Relaxed point defects in La3Sb5O12 (I-43m)

Each is one defect in a periodic cell, named by the atoms that it adds and removes. Nearby atoms may have rearranged, and its site needn't be the most stable one. Unless it was free, the lattice is the bulk crystal's, which may come from another functional.

Cd in place of one Sb atom (CdLa12O48Sb19, charge -1), loosely relaxed in r2SCAN:
80
Lattice="0 0 -11.1922 0 11.1922 0 11.1922 0 0" pbc="T T T"
Sb 3.098 0.01 -11.181
Sb 8.056 0.024 -11.171
La 5.558 2.817 -11.18
Sb 0.01 3.093 -11.181
La 2.819 5.549 -11.178
Sb 0.029 8.049 -11.167
O 10.135 6.807 -10.108
O 6.818 10.13 -10.11
O 4.226 1.147 -10.044
O 1.154 4.21 -10.037
O 6.756 4.509 -9.989
O 4.514 6.751 -9.991
O 7.487 1.534 -9.662
O 9.681 3.683 -9.658
O 1.536 7.479 -9.657
O 3.686 9.675 -9.66
O 4.166 4.159 -9.545
O 7.143 7.14 -9.35
Sb 5.553 5.548 -8.816
La 5.559 0.01 -8.376
Sb 8.39 2.805 -8.39
La 0.019 5.554 -8.369
Sb 2.806 8.388 -8.389
Sb 8.392 8.387 -8.412
Cd 2.928 2.927 -8.262
Sb 0.012 0.013 -8.101
O 9.681 1.536 -7.515
O 1.538 9.681 -7.515
O 9.277 7.124 -7.126
O 7.128 9.267 -7.126
O 1.158 1.161 -6.988
O 4.17 1.645 -7.033
O 1.654 4.169 -7.027
O 10.147 10.143 -6.831
O 6.76 1.202 -6.685
O 9.9 4.51 -6.681
O 1.218 6.761 -6.685
O 4.513 9.899 -6.683
La 2.821 0.016 -5.646
Sb 5.557 2.376 -5.644
La 0.02 2.824 -5.641
Sb 2.387 5.557 -5.639
Sb 8.7 5.604 -5.589
La 11.183 8.408 -5.585
Sb 5.607 8.698 -5.589
La 8.414 11.179 -5.584
O 9.941 6.68 -4.512
O 6.679 9.944 -4.515
O 10.139 1.088 -4.387
O 4.513 1.204 -4.442
O 1.217 4.511 -4.436
O 1.09 10.135 -4.387
O 7.142 1.841 -4.054
O 9.275 4.067 -4.068
O 1.85 7.141 -4.055
O 4.071 9.27 -4.069
O 1.537 1.538 -3.718
O 9.675 9.669 -3.689
Sb 0.032 0.028 -3.145
Sb 2.806 2.802 -2.804
Sb 8.39 2.78 -2.806
La 11.183 5.604 -2.786
Sb 2.786 8.389 -2.804
Sb 8.406 8.401 -2.795
La 5.605 11.179 -2.783
Sb 5.605 5.602 -2.498
O 7.125 4.065 -1.925
O 4.069 7.121 -1.926
O 3.684 1.532 -1.516
O 1.537 3.675 -1.512
O 9.672 7.506 -1.524
O 7.504 9.669 -1.529
O 4.513 4.51 -1.294
O 6.678 6.678 -1.253
O 6.817 1.085 -1.064
O 10.142 4.36 -1.054
O 1.086 6.806 -1.06
O 4.352 10.133 -1.058
La 8.409 5.605 -0.015
La 5.606 8.41 -0.014

Cd in place of one Sb atom (CdLa12O48Sb19, charge +1), loosely relaxed in r2SCAN:
80
Lattice="0 0 -11.1922 0 11.1922 0 11.1922 0 0" pbc="T T T"
Sb 7.972 0.027 -11.166
La 8.391 5.55 -11.18
Sb 0.004 8.005 -11.16
La 5.462 2.794 -11.124
La 2.791 5.537 -11.137
O 10.139 6.751 -10.084
O 6.667 10.191 -10.127
O 4.505 6.666 -9.953
O 1.339 3.789 -9.866
O 6.634 4.496 -9.95
O 3.558 1.495 -9.695
O 9.726 3.641 -9.675
O 7.407 1.565 -9.629
O 1.559 7.413 -9.617
O 3.715 9.634 -9.638
O 7.131 7.109 -9.281
O 4.006 4.104 -9.245
Sb 5.624 5.641 -8.709
La 5.463 0.067 -8.401
Sb 2.803 2.801 -8.39
Sb 8.421 2.794 -8.398
La 0.059 5.522 -8.385
Sb 2.817 8.39 -8.379
Sb 8.385 8.401 -8.396
Sb 0.025 11.178 -8.225
O 9.723 1.518 -7.55
O 1.53 9.72 -7.549
O 1.337 1.328 -7.4
O 1.823 3.984 -7.21
O 7.126 9.34 -7.153
O 4.004 1.948 -7.086
O 9.296 7.164 -7.11
O 10.189 10.19 -6.866
O 6.633 1.244 -6.698
O 9.991 4.534 -6.656
O 1.219 6.656 -6.675
O 4.526 10.021 -6.683
La 2.792 0.055 -5.658
La 0.06 2.809 -5.67
La 8.391 0.01 -5.645
Sb 5.624 2.486 -5.551
Sb 8.743 5.612 -5.579
La 11.188 8.409 -5.611
Sb 5.591 8.757 -5.608
Sb 2.457 5.752 -5.443
O 4.506 1.239 -4.526
O 1.219 4.521 -4.538
O 9.957 6.7 -4.491
O 6.682 9.973 -4.524
O 1.063 10.195 -4.473
O 10.139 1.111 -4.442
O 7.131 1.908 -4.082
O 1.878 7.145 -4.052
O 4.03 9.296 -4.139
O 9.298 4.082 -4.027
O 1.56 1.574 -3.783
O 9.678 9.695 -3.695
Sb 0.006 0.033 -3.191
Sb 2.815 2.811 -2.802
Sb 8.384 2.798 -2.79
La 11.191 5.583 -2.783
Sb 8.415 8.419 -2.775
La 5.546 11.164 -2.795
Sb 2.876 8.489 -2.706
Sb 5.591 5.585 -2.437
O 4.029 7.054 -1.902
O 7.127 4.041 -1.849
O 3.715 1.554 -1.558
O 1.531 3.644 -1.473
O 9.678 7.501 -1.497
O 7.508 9.69 -1.506
O 4.235 9.796 -1.395
O 4.524 4.512 -1.174
O 6.682 6.67 -1.22
O 6.668 1.067 -1.001
O 10.189 4.326 -1.003
O 1.062 6.723 -0.998
Sb 0.027 2.966 -0.017
La 5.545 8.396 -0.028
Cd 3.173 11.148 -0.044

Cd in place of one Sb atom (CdLa12O48Sb19, atomic moments summing to 0.8 μB), loosely relaxed in r2SCAN:
80
Lattice="0 0 -11.1922 0 11.1922 0 11.1922 0 0" pbc="T T T"
Sb 3.118 0.01 -11.187
La 5.576 2.822 -11.163
La 2.835 5.565 -11.171
La 8.411 5.587 -11.189
Sb 0.038 8.039 -11.175
O 10.14 6.794 -10.122
O 6.829 10.143 -10.114
O 4.237 1.156 -10.042
O 1.159 4.215 -10.045
O 4.531 6.745 -9.968
O 6.857 4.419 -9.786
O 1.547 7.479 -9.665
O 3.703 9.675 -9.659
O 7.489 1.553 -9.648
O 9.672 3.693 -9.646
O 4.202 4.169 -9.527
O 7.138 7.128 -9.341
Sb 5.56 5.557 -8.759
La 5.577 0.034 -8.379
Sb 8.45 2.757 -8.439
La 11.187 5.548 -8.379
Sb 2.823 8.382 -8.403
Sb 8.393 8.379 -8.413
Cd 2.931 2.937 -8.26
Sb 0.083 11.143 -8.109
O 9.677 1.549 -7.511
O 1.551 9.679 -7.523
O 9.267 7.104 -7.128
O 7.145 9.308 -7.141
O 1.161 1.154 -6.988
O 4.209 1.673 -7.031
O 1.607 4.156 -7.044
O 6.863 1.418 -6.785
O 9.705 4.406 -6.792
O 10.156 10.154 -6.839
O 1.179 6.745 -6.694
O 4.535 9.937 -6.691
La 11.191 2.822 -5.655
Sb 2.355 5.55 -5.651
La 2.839 0.029 -5.637
La 8.412 0.009 -5.613
Sb 5.562 2.441 -5.644
Sb 8.647 5.6 -5.598
La 11.175 8.404 -5.583
Sb 5.614 8.722 -5.595
O 4.529 1.238 -4.453
O 1.176 4.508 -4.456
O 9.932 6.651 -4.546
O 6.681 9.991 -4.543
O 10.144 1.077 -4.41
O 1.101 10.133 -4.401
O 7.139 1.855 -4.072
O 9.264 4.072 -4.097
O 1.852 7.137 -4.064
O 4.084 9.278 -4.081
O 1.547 1.535 -3.724
O 9.676 9.654 -3.715
Sb 0.041 0.025 -3.162
La 5.606 0.003 -2.791
Sb 2.821 2.793 -2.816
Sb 8.392 2.789 -2.822
La 11.175 5.617 -2.793
Sb 2.8 8.384 -2.817
Sb 8.416 8.391 -2.811
Sb 5.613 5.604 -2.485
O 7.141 4.06 -1.898
O 4.082 7.12 -1.924
O 3.7 1.538 -1.521
O 1.548 3.673 -1.52
O 9.677 7.494 -1.546
O 7.522 9.671 -1.536
O 4.534 4.511 -1.265
O 6.68 6.658 -1.214
O 6.826 1.088 -1.057
O 1.099 6.802 -1.069
O 4.377 10.14 -1.058
O 10.153 4.362 -1.045
Sb 0.082 3.095 -0.055
La 5.606 8.409 -0.005
Sb 8.068 11.163 -0.04

Cd in place of one Sb atom (CdLa12O48Sb19, charge +3), loosely relaxed in r2SCAN:
80
Lattice="0 0 -11.1922 0 11.1922 0 11.1922 0 0" pbc="T T T"
Sb 0.04 3.014 -11.172
La 5.435 2.797 -11.113
O 10.306 6.743 -10.23
O 6.568 10.173 -10.172
O 6.649 4.503 -9.971
O 4.518 6.66 -10.016
O 1.353 3.826 -9.815
O 3.507 1.52 -9.67
O 7.38 1.543 -9.653
O 9.719 3.647 -9.693
O 1.591 7.489 -9.743
O 3.722 9.684 -9.682
O 7.147 7.135 -9.336
O 3.997 4.129 -9.239
Sb 5.629 5.642 -8.738
La 5.439 0.081 -8.393
Sb 2.791 2.821 -8.371
Sb 8.41 2.772 -8.423
La 0.036 5.553 -8.399
Sb 2.818 8.433 -8.433
Sb 8.384 8.407 -8.407
Sb 0.035 0.023 -8.178
O 9.714 1.499 -7.546
O 1.59 9.743 -7.49
O 1.35 1.378 -7.367
O 9.329 7.151 -7.153
O 3.995 1.954 -7.061
O 1.871 4.048 -7.145
O 7.146 9.334 -7.136
O 6.648 1.228 -6.69
O 10.005 4.517 -6.675
O 1.226 6.669 -6.669
O 4.519 10.016 -6.66
O 10.308 10.232 -6.742
La 2.793 0.001 -5.598
La 8.402 -0.001 -5.596
La 0.035 2.794 -5.639
Sb 2.476 5.594 -5.599
Sb 8.762 5.595 -5.597
La 0.034 8.398 -5.554
Sb 5.629 8.735 -5.642
Sb 5.626 2.456 -5.549
O 4.515 1.177 -4.532
O 1.225 4.525 -4.525
O 10.004 6.673 -4.518
O 6.649 9.967 -4.503
O 10.306 0.964 -4.448
O 7.146 1.855 -4.056
O 3.998 9.24 -4.127
O 9.329 4.038 -4.04
O 1.871 7.145 -4.048
O 1.352 9.815 -3.83
O 1.59 1.451 -3.709
O 9.718 9.693 -3.647
Sb 0.039 11.171 -3.016
Sb 2.817 2.759 -2.762
Sb 8.384 2.784 -2.784
La 0.034 5.639 -2.793
Sb 2.792 8.37 -2.821
Sb 8.411 8.423 -2.771
La 5.438 11.113 -2.8
Sb 5.627 5.549 -2.457
O 3.996 7.064 -1.951
O 7.145 4.055 -1.857
O 3.718 1.509 -1.51
O 1.591 3.707 -1.453
O 9.715 7.547 -1.499
O 3.503 9.67 -1.521
O 7.381 9.654 -1.542
O 1.35 7.365 -1.379
O 4.514 4.532 -1.177
O 6.647 6.691 -1.229
O 6.565 1.021 -1.021
O 10.309 4.449 -0.962
La 5.439 8.395 -0.078
Cd 2.942 0 0
Sb 7.903 0.002 -0.002
La 2.79 5.597 0.001
La 8.404 5.595 -0.006
Sb 0.037 8.176 -0.023

Cd in place of one Sb atom (CdLa12O48Sb19, charge +2, atomic moments summing to 0.8 μB), loosely relaxed in r2SCAN:
80
Lattice="0 0 -11.1922 0 11.1922 0 11.1922 0 0" pbc="T T T"
Sb 7.929 0.008 -11.185
Sb 0.027 2.979 -11.17
La 8.397 5.558 -11.17
Sb 0.016 8.045 -11.166
La 5.451 2.783 -11.094
La 2.785 5.532 -11.14
O 6.611 10.183 -10.151
O 10.167 6.759 -10.105
O 4.508 6.665 -9.977
O 6.638 4.492 -9.94
O 1.346 3.786 -9.808
O 3.555 1.513 -9.675
O 9.726 3.649 -9.668
O 3.698 9.647 -9.673
O 7.406 1.556 -9.637
O 1.548 7.432 -9.619
O 7.132 7.127 -9.309
O 4.003 4.125 -9.226
Sb 5.617 5.641 -8.715
La 5.455 0.096 -8.41
Sb 2.802 2.825 -8.364
Sb 8.414 2.793 -8.4
La 0.049 5.549 -8.375
Sb 2.812 8.415 -8.389
Sb 8.396 8.396 -8.416
Sb 0.026 0.024 -8.213
O 9.726 1.526 -7.544
O 1.554 9.761 -7.535
O 1.347 1.386 -7.404
O 7.147 9.353 -7.166
O 4.003 1.965 -7.063
O 1.866 4.043 -7.149
O 9.303 7.164 -7.126
O 10.231 10.224 -6.828
O 6.639 1.256 -6.7
O 9.996 4.539 -6.652
O 1.221 6.677 -6.652
O 4.536 10.031 -6.695
La 2.787 0.049 -5.658
Sb 5.653 8.757 -5.685
La 8.398 0.025 -5.633
La 0.048 2.819 -5.641
Sb 8.749 5.616 -5.575
La 0.001 8.429 -5.593
Sb 5.618 2.482 -5.549
Sb 2.468 5.669 -5.526
O 4.509 1.215 -4.528
O 1.221 4.543 -4.518
O 9.976 6.699 -4.492
O 6.674 9.976 -4.537
O 10.169 1.089 -4.433
O 1.149 10.12 -4.323
O 4.043 9.273 -4.177
O 7.133 1.88 -4.063
O 9.305 4.064 -4.027
O 1.898 7.161 -4.036
O 1.55 1.572 -3.761
O 9.682 9.702 -3.677
Sb 0.018 0.029 -3.148
Sb 2.814 2.801 -2.777
Sb 8.396 2.775 -2.794
La 0.002 5.601 -2.765
Sb 2.965 8.386 -2.809
Sb 8.411 8.419 -2.774
La 5.511 11.148 -2.814
Sb 5.652 5.507 -2.434
O 4.041 7.015 -1.923
O 7.147 4.027 -1.838
O 3.699 1.519 -1.543
O 9.682 7.519 -1.49
O 3.959 9.717 -1.473
O 7.428 9.669 -1.528
O 1.555 3.657 -1.434
O 4.533 4.498 -1.162
O 6.672 6.657 -1.217
O 1.148 6.866 -1.073
O 6.611 1.044 -1.01
O 10.232 4.364 -0.97
La 5.511 8.377 -0.043
Cd 3.088 11.166 -0.025
